Relaxed point defects in AgAl5Te2Se6 (P2)

Each is one defect in a periodic cell, named by the atoms that it adds and removes. Nearby atoms may have rearranged, and its site needn't be the most stable one. Unless it was free, the lattice is the bulk crystal's, which may come from another functional.

Ag in place of one Te atom (Ag5Al20Se24Te7, charge -3), loosely relaxed in r2SCAN+rVV10:
56
Lattice="0.0758 0 11.5378 0.0379 10.9516 5.7689 -11.4895 0 5.5926" pbc="T T T"
Ag -0.015 0.07 0.099
Al -2.907 0.018 2.836
Se -1.466 1.464 4.124
Se -4.272 3.911 4.303
Te -1.526 6.872 4.442
Ag -5.711 0.086 5.607
Al -8.558 2.575 5.618
Ag 0.028 0.057 5.748
Al -2.822 2.513 5.716
Al -5.735 5.243 5.721
Se -7.149 3.885 7.056
Se -9.919 1.465 7.194
Se -1.326 3.862 7.151
Se -4.179 1.446 7.294
Te -4.373 6.837 7.259
Se -1.527 9.479 7.262
Al -8.536 0.042 8.547
Al -2.819 5.181 8.592
Al -8.34 5.402 9.012
Al -5.936 8.244 9.221
Se -1.367 1.394 9.916
Se -7.174 1.459 9.903
Se -10.11 3.792 9.927
Se -4.149 3.892 10.029
Se -4.045 9.504 10.046
Te -1.436 6.853 10.132
Ag -8.131 7.608 10.419
Al -6.204 5.725 10.552
Al -11.434 5.221 11.298
Al -8.581 2.596 11.42
Al -2.762 2.552 11.422
Se -7.145 4.141 12.606
Te -4.281 6.721 12.684
Te -9.919 6.855 12.713
Se -1.311 3.898 12.934
Se -7.174 9.533 12.948
Se -9.91 1.425 12.97
Se -4.148 1.48 13.012
Se -1.444 9.453 13.003
Al -5.571 8.347 14.245
Al -11.428 8.459 14.241
Al -8.482 5.205 14.27
Al -2.839 5.313 14.299
Al -2.753 10.929 14.371
Se -7.141 1.513 15.548
Se -9.844 9.495 15.629
Se -10.005 3.895 15.708
Se -4.107 9.476 15.713
Te -7.158 6.871 15.849
Al -11.389 5.306 17.145
Ag -5.679 10.925 17.272
Te -9.836 6.771 18.572
Se -7.029 9.413 18.923
Al -11.375 8.363 19.975
Al -8.444 10.951 20.021
Se -9.892 9.57 21.391

Ag in place of one Te atom (Ag5Al20Se24Te7, charge -2, atomic moments summing to 0.4 μB), relaxed in r2SCAN+rVV10:
56
Lattice="0.0758 0 11.5378 0.0379 10.9516 5.7689 -11.4895 0 5.5926" pbc="T T T"
Al -2.881 0.039 2.817
Se -1.461 1.491 4.118
Se -4.283 3.932 4.3
Te -1.558 6.864 4.428
Ag -5.698 0.081 5.59
Al -8.558 2.545 5.609
Ag 0.014 0.047 5.717
Al -2.833 2.519 5.714
Al 0.022 5.213 5.701
Al -5.736 5.265 5.722
Se -7.116 3.843 7.044
Se -9.953 1.472 7.172
Se -1.358 3.877 7.168
Se -1.514 9.5 7.226
Se -4.185 1.438 7.288
Te -4.394 6.87 7.283
Al -8.568 0.06 8.534
Al -2.833 5.223 8.609
Al -8.256 5.242 8.991
Al -5.91 8.377 9.127
Se -1.424 1.449 9.919
Se -7.209 1.471 9.908
Se -9.886 9.485 9.891
Se -10.111 3.777 9.956
Se -4.24 3.936 10.019
Se -4.009 9.515 10.035
Te -1.382 6.863 10.124
Ag -7.902 7.603 10.504
Al -6.245 5.597 10.747
Al -2.834 2.573 11.437
Ag -5.695 0.003 11.459
Ag 0.068 0.071 11.539
Al -8.623 2.545 11.458
Se -7.131 4.044 12.68
Te -9.89 6.845 12.656
Te -4.326 6.756 12.659
Se -1.344 3.915 12.908
Se -7.191 9.563 12.937
Se -9.962 1.397 13.003
Se -4.185 1.49 13.036
Se -1.405 9.451 13.034
Al -5.607 8.386 14.248
Al -11.408 8.482 14.195
Al -8.494 5.223 14.269
Al -2.863 5.316 14.274
Al -2.753 10.932 14.367
Se -7.134 1.504 15.536
Se -9.844 9.492 15.617
Se -9.987 3.895 15.708
Se -4.103 9.467 15.705
Te -7.176 6.881 15.844
Al -11.347 5.308 17.165
Te -9.776 6.732 18.65
Se -7.055 9.448 18.858
Al -11.349 8.343 20.009
Al -8.458 10.943 20.031

Ag in place of one Al atom (Ag5Al19Se24Te8, charge -2), loosely relaxed in r2SCAN+rVV10:
56
Lattice="0.0758 0 11.5378 0.0379 10.9516 5.7689 -11.4895 0 5.5926" pbc="T T T"
Al -2.862 0.036 2.83
Se -1.47 1.473 4.147
Se -4.246 3.889 4.23
Te -1.477 6.869 4.417
Ag -5.709 0.06 5.637
Al -8.493 2.549 5.623
Al -5.721 5.215 5.632
Al -2.846 2.512 5.728
Ag 0.027 0.052 5.757
Al 0.025 5.213 5.793
Se -6.963 3.77 6.977
Te -4.233 6.865 7.035
Se -9.948 1.516 7.165
Se -1.424 3.879 7.214
Se -1.489 9.54 7.232
Se -4.225 1.463 7.302
Al -8.59 0.087 8.524
Ag -8.574 5.248 8.5
Al -2.826 0.034 8.622
Al -2.886 5.259 8.595
Al -5.724 8.418 8.65
Al 0.042 8.468 8.651
Se -7.24 1.522 9.88
Se -1.438 1.488 9.938
Se -9.926 9.462 9.861
Se -4.09 9.502 9.962
Se -10.188 3.788 10.055
Se -4.3 3.901 10.066
Te -1.493 6.863 10.14
Te -7.211 6.978 10.204
Ag -5.719 0.085 11.428
Al -8.689 2.55 11.425
Al -5.734 5.335 11.435
Al -2.811 2.554 11.498
Te -9.949 6.876 12.729
Se -7.128 3.901 12.843
Te -4.147 6.857 12.848
Se -1.299 3.895 12.913
Se -9.974 1.417 13.029
Se -1.497 9.525 13.029
Se -7.211 9.558 12.965
Se -4.188 1.484 13.057
Al -8.549 5.278 14.279
Al -5.655 8.474 14.342
Al -2.722 5.263 14.371
Se -7.14 1.429 15.543
Se -9.864 9.527 15.615
Se -9.957 3.904 15.728
Te -7.169 6.88 15.844
Se -4.096 9.513 15.761
Ag -11.368 0.083 17.102
Al -11.38 5.331 17.115
Te -9.913 6.963 18.378
Se -7.148 9.486 18.716
Al -11.381 8.413 19.937
Al -8.513 10.921 20.056

Ag in place of one Al atom (Ag5Al19Se24Te8, charge -1, atomic moments summing to 0.7 μB), loosely relaxed in r2SCAN+rVV10:
56
Lattice="0.0758 0 11.5378 0.0379 10.9516 5.7689 -11.4895 0 5.5926" pbc="T T T"
Al -2.855 0.042 2.827
Se -1.466 1.471 4.149
Se -4.242 3.892 4.225
Te -1.461 6.884 4.397
Ag -5.712 0.043 5.645
Al -8.487 2.555 5.629
Al -5.714 5.211 5.63
Ag 0.032 0.036 5.747
Al -2.846 2.514 5.729
Al 0.024 5.213 5.786
Se -6.95 3.766 6.986
Te -4.232 6.874 7.036
Se -9.943 1.503 7.165
Se -1.42 3.882 7.214
Se -1.488 9.528 7.227
Se -4.231 1.46 7.302
Al -8.595 0.076 8.534
Ag -8.56 5.189 8.534
Al -2.832 0.043 8.626
Al -2.879 5.262 8.599
Al -5.716 8.45 8.633
Al 0.049 8.466 8.649
Se -7.25 1.5 9.901
Se -1.431 1.485 9.937
Se -9.904 9.471 9.86
Se -10.215 3.768 10.036
Se -4.085 9.502 9.961
Se -4.303 3.907 10.058
Te -1.488 6.876 10.144
Te -7.219 6.998 10.169
Ag -5.712 0.072 11.435
Al -8.701 2.564 11.425
Al -5.739 5.341 11.425
Al -2.811 2.559 11.493
Te -9.943 6.871 12.721
Se -7.127 3.902 12.833
Te -4.157 6.866 12.846
Se -1.292 3.897 12.915
Se -9.997 1.433 13.025
Se -7.226 9.544 12.959
Se -1.514 9.529 13.015
Se -4.192 1.483 13.059
Al -8.556 0.021 14.289
Al -8.548 5.268 14.276
Al -5.666 8.475 14.347
Al -2.724 5.267 14.363
Se -7.124 1.44 15.549
Se -9.852 9.489 15.642
Se -9.957 3.898 15.727
Se -4.098 9.501 15.766
Te -7.183 6.875 15.858
Ag -11.369 0.077 17.11
Al -11.378 5.328 17.1
Te -9.884 6.944 18.432
Se -7.185 9.492 18.704
Al -11.384 8.466 19.933

Al in place of one Se atom (Ag4Al21Se23Te8, charge +1), loosely relaxed in r2SCAN+rVV10:
56
Lattice="0.0758 0 11.5378 0.0379 10.9516 5.7689 -11.4895 0 5.5926" pbc="T T T"
Se -1.436 1.488 4.145
Se -4.333 3.824 4.21
Te -1.48 6.828 4.381
Ag -5.749 0.102 5.579
Al -8.57 2.493 5.678
Al -2.851 2.512 5.695
Al -5.678 5.206 5.672
Te -4.109 6.757 7.016
Se -7.088 3.846 7.126
Se -1.382 3.868 7.133
Se -9.906 1.467 7.318
Se -4.248 1.47 7.262
Se -1.471 9.512 7.285
Al -5.604 8.581 8.258
Al -2.787 0.06 8.539
Al -8.538 5.304 8.476
Al -2.83 5.159 8.613
Al 0.039 8.381 8.674
Al -2.793 10.951 8.68
Se -1.446 1.485 9.938
Se -9.95 3.892 9.904
Te -7.199 7.042 9.91
Se -9.964 9.538 9.89
Se -4.166 9.458 9.947
Se -4.339 3.835 10.031
Te -1.498 6.827 10.173
Se -7.225 0.962 10.392
Al -11.417 5.238 11.336
Al -5.72 5.36 11.329
Ag -11.364 0.155 11.373
Al -2.858 2.492 11.499
Al -8.641 2.571 11.502
Al 0.054 5.277 11.555
Te -9.893 6.862 12.717
Se -7.074 3.951 12.807
Te -4.162 6.86 12.777
Se -1.351 3.844 12.942
Se -7.211 9.528 12.924
Se -10.254 1.843 13.034
Se -1.431 9.54 12.951
Se -4.216 1.369 13.074
Al -8.952 0.235 14.25
Al -8.546 5.251 14.31
Al -5.663 8.42 14.288
Al -8.54 10.881 14.349
Al -2.804 5.228 14.354
Al 0.045 8.478 14.428
Se -7.263 1.452 15.516
Se -4.001 9.427 15.606
Se -9.882 9.444 15.71
Se -9.963 3.91 15.808
Te -7.138 6.861 15.879
Ag -11.405 0.136 17.196
Ag -5.108 10.111 17.803
Al -7.569 10.199 18.085
Te -9.896 6.911 18.505

Al in place of one Se atom (Ag4Al21Se23Te8, charge +3), loosely relaxed in r2SCAN+rVV10:
56
Lattice="0.0758 0 11.5378 0.0379 10.9516 5.7689 -11.4895 0 5.5926" pbc="T T T"
Al -2.79 0.051 2.82
Se -1.45 1.606 4.074
Se -4.34 3.826 4.261
Te -1.495 6.818 4.411
Ag -5.677 0.046 5.615
Al -2.845 2.511 5.734
Al -5.641 5.279 5.69
Al -8.481 2.669 5.779
Te -4.072 6.877 7
Se -1.319 3.825 7.193
Se -7.012 3.926 7.222
Se -9.931 1.538 7.256
Se -4.23 1.452 7.302
Se -1.242 9.644 7.265
Al -5.631 8.597 8.314
Al -8.491 0.034 8.415
Al -8.525 5.338 8.539
Al -2.785 5.229 8.597
Al -2.859 0.023 8.656
Se -1.389 1.467 9.908
Se -9.776 9.3 9.871
Se -4.106 9.506 9.883
Se -9.951 3.885 9.964
Se -4.27 3.873 10.01
Te -7.157 7.042 9.975
Se -7.123 1.133 10.152
Te -1.486 6.903 10.196
Al -8.47 2.653 11.434
Al -11.438 5.243 11.383
Al -5.643 5.362 11.353
Ag -0.303 10.919 11.393
Al -2.831 2.485 11.474
Al 0.042 5.255 11.505
Te -9.845 6.849 12.725
Se -9.782 1.062 12.759
Te -4.121 6.877 12.809
Se -1.352 3.849 12.916
Se -7.009 3.93 12.853
Se -7.185 9.478 12.895
Se -4.232 1.317 12.978
Se -1.512 9.468 13.091
Al -8.493 5.26 14.316
Al -11.38 8.347 14.271
Al -5.638 8.426 14.336
Al -2.809 5.208 14.373
Al 0.049 8.395 14.453
Al -9.281 0.572 15.086
Se -7.208 1.523 15.649
Se -9.797 9.62 15.688
Se -9.932 3.867 15.755
Se -4.151 9.509 15.799
Te -7.156 6.866 15.894
Ag -11.157 0.148 16.97
Al -8.186 10.346 17.507
Ag -5.745 10.239 17.851
Te -9.898 6.867 18.497

Al in place of one Se atom (Ag4Al21Se23Te8, charge -1), loosely relaxed in r2SCAN+rVV10:
56
Lattice="0.0758 0 11.5378 0.0379 10.9516 5.7689 -11.4895 0 5.5926" pbc="T T T"
Al -2.806 0.041 2.858
Se -1.428 1.497 4.207
Se -4.25 3.93 4.222
Al -0.102 5.032 5.466
Ag -5.699 0.031 5.679
Al -8.574 2.644 5.718
Al -2.853 2.55 5.761
Se -7.003 3.963 7.008
Te -4.213 6.915 7.05
Se -1.451 3.903 7.202
Se -1.46 9.58 7.211
Se -4.252 1.477 7.301
Se -9.952 1.687 7.451
Al -8.636 5.245 8.379
Al -8.515 0.01 8.57
Al -2.833 0.049 8.611
Al -2.885 5.255 8.604
Al -5.704 8.45 8.639
Al -10.062 3.551 9.609
Se -7.039 1.259 9.918
Se -1.438 1.5 9.952
Se -9.945 9.507 10.001
Se -4.083 9.508 9.984
Se -4.305 3.882 10.064
Te -7.264 6.852 10.057
Te -1.491 6.908 10.127
Al -8.659 2.329 11.299
Ag -11.365 0.044 11.361
Al -5.794 5.228 11.438
Al -2.806 2.566 11.514
Te -10.034 6.679 12.596
Te -4.234 6.878 12.74
Se -7.146 3.787 12.812
Se -7.315 9.495 12.839
Se -1.322 3.982 12.933
Se -1.458 9.552 13.029
Se -9.931 1.398 13.078
Se -4.14 1.504 13.121
Al -11.413 8.384 14.123
Al -8.585 5.194 14.189
Al -5.721 8.495 14.247
Al -2.783 5.372 14.343
Al -8.569 0.004 14.412
Al 0.082 8.491 14.457
Se -9.887 9.463 15.556
Se -7.192 1.482 15.711
Te -7.211 6.868 15.747
Se -4.12 9.467 15.667
Se -10 3.921 15.782
Te -1.513 6.981 15.957
Al -5.608 5.33 17.104
Al -11.402 5.393 17.121
Ag -11.333 0.244 17.218
Ag -5.507 10.879 17.369
Te -9.874 7.056 18.407
Se -7.19 9.518 18.807

Al in place of one Se atom (Ag4Al21Se23Te8, charge -3), loosely relaxed in r2SCAN+rVV10:
56
Lattice="0.0758 0 11.5378 0.0379 10.9516 5.7689 -11.4895 0 5.5926" pbc="T T T"
Al -2.972 0.018 2.817
Al -1.429 4.33 3.564
Se -1.59 1.41 4.22
Se -4.026 3.911 4.277
Al -5.584 5.255 5.546
Al -8.548 2.611 5.625
Ag -5.72 0.081 5.652
Ag 0.029 0.137 5.866
Al -2.864 2.56 5.882
Se -7.07 3.978 6.973
Te -4.219 6.917 7.048
Se -9.932 1.547 7.22
Se -1.384 3.985 7.253
Se -1.484 9.594 7.283
Se -4.273 1.439 7.359
Al -8.785 5.206 8.44
Al -8.522 0.09 8.543
Al -2.867 5.293 8.619
Al -5.8 8.411 8.58
Al 0.043 8.549 8.743
Al -10.41 3.726 9.701
Se -1.501 1.423 9.889
Se -7.19 1.468 9.927
Se -9.926 9.498 9.912
Se -4.197 9.467 9.945
Se -4.366 3.934 10
Te -7.325 6.837 10.015
Te -1.526 6.948 10.196
Al -8.906 2.481 11.266
Al -11.313 5.397 11.321
Ag -5.633 0.041 11.433
Al -2.896 2.543 11.394
Al -5.77 5.341 11.47
Se -7.285 3.905 12.717
Se -1.313 3.862 12.658
Te -4.194 6.723 12.877
Te -9.929 7.031 12.85
Se -7.253 9.558 12.907
Se -1.484 9.484 13.004
Se -9.988 1.462 13.128
Se -4.22 1.536 13.058
Al -8.539 5.308 14.235
Al -5.648 8.386 14.175
Al -8.567 0.022 14.344
Al -2.826 10.904 14.365
Al 0.053 8.418 14.46
Se -7.137 1.505 15.591
Se -9.96 3.947 15.693
Se -4.159 9.448 15.686
Se -9.867 9.643 15.692
Te -7.138 6.869 15.822
Te -1.496 6.953 15.959
Ag -11.392 0.154 17.129
Al -11.393 5.351 17.053
Te -9.905 7.018 18.373
Se -7.206 9.554 18.709

Al in place of one Se atom (Ag4Al21Se23Te8, charge +2, atomic moments summing to 0.5 μB), loosely relaxed in r2SCAN+rVV10:
56
Lattice="0.0758 0 11.5378 0.0379 10.9516 5.7689 -11.4895 0 5.5926" pbc="T T T"
Se -1.398 1.452 4.155
Se -4.233 3.841 4.277
Te -1.487 6.927 4.426
Ag -5.605 0.061 5.614
Al -8.539 2.503 5.592
Al -5.638 5.205 5.696
Al -2.786 2.472 5.753
Al 0.032 5.295 5.765
Te -4.103 6.794 7.049
Se -7.088 3.828 7.104
Se -9.953 1.491 7.17
Se -1.284 3.829 7.182
Se -1.417 9.549 7.245
Se -4.214 1.483 7.328
Al -8.527 0.011 8.317
Al -8.51 5.314 8.447
Al -5.561 8.538 8.481
Al -2.823 5.127 8.617
Al -0.051 8.295 8.633
Al -2.894 0.041 8.744
Al -2.788 10.942 8.656
Se -9.728 9.496 9.772
Se -10.019 3.951 9.872
Se -1.439 1.48 9.987
Te -7.179 6.959 9.996
Se -4 9.413 10.033
Se -4.319 3.829 10.087
Se -7.276 1.142 10.154
Te -1.5 6.789 10.213
Al -8.588 2.761 11.385
Al -5.645 5.367 11.407
Al 0.074 5.181 11.526
Ag 0.043 10.898 11.512
Al -2.877 2.447 11.559
Te -9.877 6.891 12.718
Se -7.069 3.961 12.834
Se -9.921 1.473 12.92
Te -4.131 6.903 12.872
Se -7.137 9.476 12.867
Se -1.345 3.824 12.973
Se -4.271 1.29 13.081
Se -1.496 9.531 13.124
Al -8.523 5.292 14.329
Al -2.746 5.259 14.398
Al -5.638 8.477 14.403
Se -9.782 9.456 15.53
Se -7.029 1.496 15.552
Se -9.957 3.84 15.687
Te -7.122 6.847 15.917
Se -4.307 9.65 15.929
Ag -11.297 0.022 17.016
Al -8.664 10.663 17.377
Ag -6.177 10.337 18.247
Te -9.898 6.872 18.448
Al -11.357 8.463 20.027
Al -8.237 10.902 20.004

Al in place of one Se atom (Ag4Al21Se23Te8, charge -2, atomic moments summing to 0.4 μB), loosely relaxed in r2SCAN+rVV10:
56
Lattice="0.0758 0 11.5378 0.0379 10.9516 5.7689 -11.4895 0 5.5926" pbc="T T T"
Al -2.934 0.042 2.804
Al -1.494 4.337 3.549
Se -1.538 1.482 4.216
Se -4.016 3.91 4.281
Al -5.578 5.289 5.533
Al -8.563 2.622 5.644
Ag -5.742 0.056 5.652
Al -0.009 5.256 5.755
Al -2.893 2.531 5.891
Se -7.028 3.964 6.961
Te -4.202 6.932 7.046
Se -1.482 9.607 7.24
Se -9.949 1.611 7.298
Se -1.423 3.928 7.304
Se -4.288 1.41 7.365
Al -8.7 5.222 8.364
Al -8.534 0.079 8.553
Al -2.895 5.309 8.648
Al -5.773 8.443 8.59
Al 0.036 8.496 8.656
Al -10.352 3.701 9.607
Se -1.496 1.431 9.917
Se -7.224 1.487 9.932
Se -9.921 9.512 9.94
Se -4.366 3.93 10.021
Te -7.315 6.844 10.009
Se -4.157 9.501 9.951
Te -1.521 6.961 10.186
Al -8.873 2.527 11.328
Ag -11.432 0.092 11.419
Ag -5.645 0.067 11.437
Al -2.891 2.549 11.42
Al -5.767 5.348 11.478
Se -1.281 3.876 12.69
Te -9.97 6.901 12.746
Se -7.243 3.884 12.753
Te -4.187 6.741 12.871
Se -7.295 9.544 12.898
Se -1.469 9.495 13.024
Se -10.008 1.455 13.113
Se -4.218 1.547 13.075
Al -8.536 5.286 14.237
Al -5.654 8.406 14.161
Al -8.575 0.031 14.35
Al -2.822 10.906 14.391
Al 0.08 8.433 14.467
Se -7.159 1.509 15.615
Se -9.885 9.576 15.632
Se -9.967 3.947 15.707
Se -4.178 9.458 15.695
Te -7.146 6.878 15.803
Te -1.507 6.934 15.936
Al -11.381 5.38 17.057
Ag -11.355 0.192 17.153
Te -9.883 7.04 18.37
Se -7.197 9.571 18.726

Al in place of one Te atom (Ag4Al21Se24Te7, charge +1), loosely relaxed in r2SCAN+rVV10:
56
Lattice="0.0758 0 11.5378 0.0379 10.9516 5.7689 -11.4895 0 5.5926" pbc="T T T"
Al -2.856 0.038 2.815
Se -1.46 1.483 4.129
Se -4.317 3.915 4.34
Te -1.515 6.827 4.43
Al -8.547 2.57 5.65
Ag -5.679 0.076 5.661
Al -2.853 2.473 5.729
Al 0.03 5.118 5.669
Al -5.764 5.287 5.747
Se -9.937 1.411 7.134
Se -1.319 3.786 7.165
Se -7.195 3.965 7.184
Te -4.282 6.874 7.2
Se -1.545 9.502 7.163
Se -4.242 1.5 7.346
Al -2.799 5.178 8.532
Al -8.771 5.363 8.587
Al -2.841 0.05 8.659
Al -5.554 8.28 9.106
Se -7.114 1.299 9.84
Se -10.113 3.707 9.846
Se -9.769 9.354 9.936
Se -1.498 1.539 9.974
Se -4.349 4.037 10.018
Te -1.376 6.828 9.996
Al -8.122 7.317 10.181
Se -3.899 9.532 10.165
Al -5.724 5.791 11.157
Ag -11.367 0.1 11.287
Al -8.503 2.492 11.303
Al 0.043 5.214 11.432
Ag 0.05 0.073 11.499
Al -2.947 2.579 11.509
Se -7.04 4.114 12.528
Te -9.836 6.79 12.547
Te -4.042 6.94 12.805
Se -7.183 9.422 12.834
Se -1.36 3.862 12.901
Se -9.773 1.391 12.963
Se -4.272 1.462 13.109
Se -1.356 9.629 13.094
Al -11.406 8.5 14.097
Al -8.44 5.209 14.215
Al -8.51 10.918 14.215
Al -5.601 8.441 14.302
Al -8.38 0.014 14.351
Al -2.807 5.218 14.362
Al 0.09 8.375 14.419
Se -7.05 1.557 15.605
Se -9.854 9.457 15.551
Se -9.931 3.861 15.657
Te -7.16 6.866 15.804
Se -4.093 9.472 15.77
Ag -5.7 10.843 17.354
Te -9.984 6.87 18.378
Se -7.024 9.233 19.104

Al in place of one Te atom (Ag4Al21Se24Te7, charge +3), loosely relaxed in r2SCAN+rVV10:
56
Lattice="0.0758 0 11.5378 0.0379 10.9516 5.7689 -11.4895 0 5.5926" pbc="T T T"
Al -2.684 0.146 2.874
Se -1.342 1.6 4.189
Se -4.321 3.893 4.289
Te -1.551 6.852 4.403
Ag -5.661 0.115 5.547
Al -0.042 5.12 5.648
Al -2.855 2.51 5.743
Al -5.737 5.298 5.698
Al -8.539 2.644 5.765
Te -4.207 6.88 7.077
Se -9.947 1.482 7.229
Se -1.38 3.857 7.204
Se -1.482 9.548 7.211
Se -4.273 1.452 7.284
Se -7.126 4.068 7.259
Al -5.199 9.13 8.031
Al -2.793 5.291 8.616
Al 0.04 8.527 8.644
Al -8.499 5.57 8.826
Se -7.113 1.215 9.83
Se -1.432 1.426 9.843
Se -4.301 3.815 9.939
Se -9.962 3.877 9.881
Se -9.903 9.511 9.938
Se -3.988 9.579 9.943
Te -1.395 6.89 10.158
Al -8.367 7.763 10.809
Ag -11.378 0.008 11.276
Al -8.601 2.342 11.279
Al -2.805 2.453 11.427
Ag 0.038 0.207 11.579
Al -5.495 5.015 11.598
Se -7.238 9.336 12.594
Se -7.148 3.805 12.739
Te -10.019 6.713 12.73
Te -4.099 6.86 12.671
Se -1.362 3.842 12.892
Se -4.175 1.409 13.047
Se -9.961 1.461 12.983
Se -1.417 9.51 13.01
Al -5.719 8.293 14.177
Al -8.567 10.892 14.183
Al -8.486 0.165 14.349
Al -8.511 5.136 14.313
Al -2.826 10.94 14.325
Al -2.786 5.203 14.353
Al 0.071 8.367 14.396
Se -7.115 1.624 15.647
Se -9.777 9.416 15.596
Se -4.216 9.416 15.591
Se -9.986 3.853 15.769
Te -7.223 6.852 15.807
Al -11.394 5.262 17.155
Ag -5.65 10.718 17.376
Te -9.839 6.875 18.518
Se -7.319 9.378 18.902

Al in place of one Te atom (Ag4Al21Se24Te7, charge -1), relaxed in r2SCAN+rVV10:
56
Lattice="0.0758 0 11.5378 0.0379 10.9516 5.7689 -11.4895 0 5.5926" pbc="T T T"
Al -2.778 0.062 2.822
Se -1.424 1.536 4.151
Se -4.304 3.897 4.333
Te -1.527 6.865 4.473
Ag -5.677 0.048 5.602
Al -8.634 2.516 5.633
Ag 0.036 0.005 5.686
Al -2.839 2.507 5.748
Al -5.772 5.26 5.732
Se -7.219 3.875 7.067
Se -10.005 1.402 7.168
Se -1.401 3.902 7.2
Se -1.469 9.499 7.203
Se -4.227 1.466 7.318
Te -4.497 6.859 7.312
Al -8.554 0.015 8.485
Al -2.818 0.016 8.624
Al -8.609 5.343 8.602
Al -2.905 5.26 8.607
Al -5.951 8.795 8.941
Se -7.21 1.509 9.798
Se -9.808 9.382 9.812
Se -1.407 1.455 9.926
Se -10.101 3.81 9.928
Al -7.176 6.898 10.001
Te -1.403 6.879 10.05
Se -3.973 9.552 9.99
Se -4.249 3.891 10.103
Al -11.448 5.213 11.338
Ag -5.603 0.183 11.35
Al -8.599 2.517 11.399
Al -5.804 5.332 11.436
Al -2.779 2.537 11.491
Al 0.057 5.277 11.475
Te -9.778 6.8 12.607
Te -4.102 6.808 12.835
Se -10.019 1.468 12.948
Se -7.066 3.768 12.89
Se -1.288 3.885 12.934
Se -7.153 9.492 12.922
Se -1.454 9.509 13.03
Se -4.135 1.495 13.084
Al -11.341 8.451 14.128
Al -8.583 0.041 14.223
Al -8.486 5.176 14.269
Al -5.595 8.414 14.326
Al -2.762 5.232 14.408
Al 0.08 8.401 14.411
Se -7.194 1.446 15.604
Se -9.819 9.463 15.597
Se -10.01 3.87 15.683
Te -7.179 6.855 15.831
Se -4.068 9.477 15.763
Te -9.939 6.858 18.442
Se -7.109 9.666 18.658
Ag -11.301 10.909 22.779

Al in place of one Te atom (Ag4Al21Se24Te7, charge -3), relaxed in r2SCAN+rVV10:
56
Lattice="0.0758 0 11.5378 0.0379 10.9516 5.7689 -11.4895 0 5.5926" pbc="T T T"
Se -1.469 1.429 4.091
Se -4.243 3.875 4.223
Te -1.477 6.854 4.401
Al -8.5 2.587 5.649
Ag 0.037 0.058 5.723
Al -2.814 2.491 5.68
Al -5.68 5.218 5.653
Se -7.067 3.915 7.04
Se -1.355 3.845 7.138
Te -4.247 6.862 7.066
Se -4.187 1.417 7.245
Se -9.937 1.509 7.184
Se -1.46 9.508 7.222
Al -8.596 0.059 8.53
Al -2.87 5.204 8.558
Al -2.878 10.926 8.561
Al 0.004 8.451 8.711
Al -6.014 8.077 8.901
Al -8.087 5.721 9.063
Se -1.425 1.433 9.912
Se -7.208 1.475 9.857
Se -4.122 9.403 9.865
Se -9.859 9.506 9.902
Se -9.959 3.921 9.96
Se -4.272 3.95 10.016
Te -1.499 6.836 10.168
Al -7.864 7.644 10.672
Al -6.223 5.716 10.983
Al -11.421 5.2 11.308
Ag -5.598 10.941 11.321
Ag -5.7 0.027 11.429
Al -8.584 2.573 11.441
Al -2.843 2.589 11.397
Te -4.237 6.766 12.722
Se -7.083 3.932 12.794
Te -10.016 6.817 12.824
Se -1.32 3.877 12.891
Se -7.218 9.54 12.902
Se -9.93 1.41 12.986
Se -4.163 1.474 12.997
Se -1.388 9.466 13.039
Al -5.622 8.363 14.234
Al -8.494 5.183 14.266
Al -2.784 5.286 14.291
Al -2.757 10.933 14.346
Se -7.126 1.461 15.584
Se -9.84 9.482 15.63
Se -9.97 3.876 15.728
Se -4.124 9.481 15.669
Te -7.153 6.848 15.819
Ag -11.373 0.103 17.134
Al -11.374 5.309 17.135
Te -9.808 6.789 18.533
Se -7.09 9.46 18.74
Al -11.301 8.347 19.977
Al -8.413 10.938 20

Al in place of one Te atom (Ag4Al21Se24Te7, charge +2, atomic moments summing to 0.4 μB), loosely relaxed in r2SCAN+rVV10:
56
Lattice="0.0758 0 11.5378 0.0379 10.9516 5.7689 -11.4895 0 5.5926" pbc="T T T"
Al -2.669 0.141 2.856
Se -1.323 1.599 4.169
Se -4.307 3.887 4.249
Ag -5.646 0.109 5.508
Al -0.049 5.145 5.613
Al -2.835 2.522 5.72
Al -8.508 2.642 5.748
Al -5.719 5.275 5.659
Te -4.224 6.855 7.109
Se -4.229 1.411 7.246
Se -1.366 3.876 7.184
Se -7.036 3.978 7.182
Se -1.439 9.528 7.237
Se -9.937 1.54 7.252
Al -5.193 9.128 8.021
Al -8.621 0.02 8.499
Al -2.773 5.272 8.649
Al 0.054 8.519 8.713
Al -8.141 5.46 9.1
Se -1.446 1.404 9.844
Se -7.129 1.273 9.911
Se -4.274 3.845 9.92
Se -3.969 9.569 9.927
Se -9.891 3.898 9.957
Se -9.973 9.573 9.957
Te -1.356 6.869 10.222
Al -6.04 5.205 11.006
Al -8.409 7.974 10.979
Al -8.59 2.393 11.417
Al -2.831 2.494 11.389
Ag 0.02 0.273 11.634
Te -4.352 6.738 12.485
Se -7.254 9.461 12.687
Se -7.068 3.81 12.753
Te -10.042 6.72 12.765
Se -1.377 3.856 12.874
Se -10.016 1.423 13.014
Se -4.154 1.382 13.019
Se -1.408 9.429 13.006
Al -5.707 8.249 14.126
Al -2.901 5.231 14.209
Al -8.516 0.154 14.348
Al -8.469 5.101 14.284
Al -2.802 10.896 14.303
Se -7.122 1.594 15.618
Se -9.761 9.436 15.645
Se -4.225 9.389 15.553
Se -9.969 3.862 15.777
Te -7.223 6.848 15.799
Te -1.53 6.82 15.875
Ag -11.396 10.94 17.061
Al -11.302 5.273 17.238
Ag -5.645 10.692 17.359
Te -9.685 6.756 18.715
Se -7.319 9.375 18.912
Al -11.385 8.302 19.987
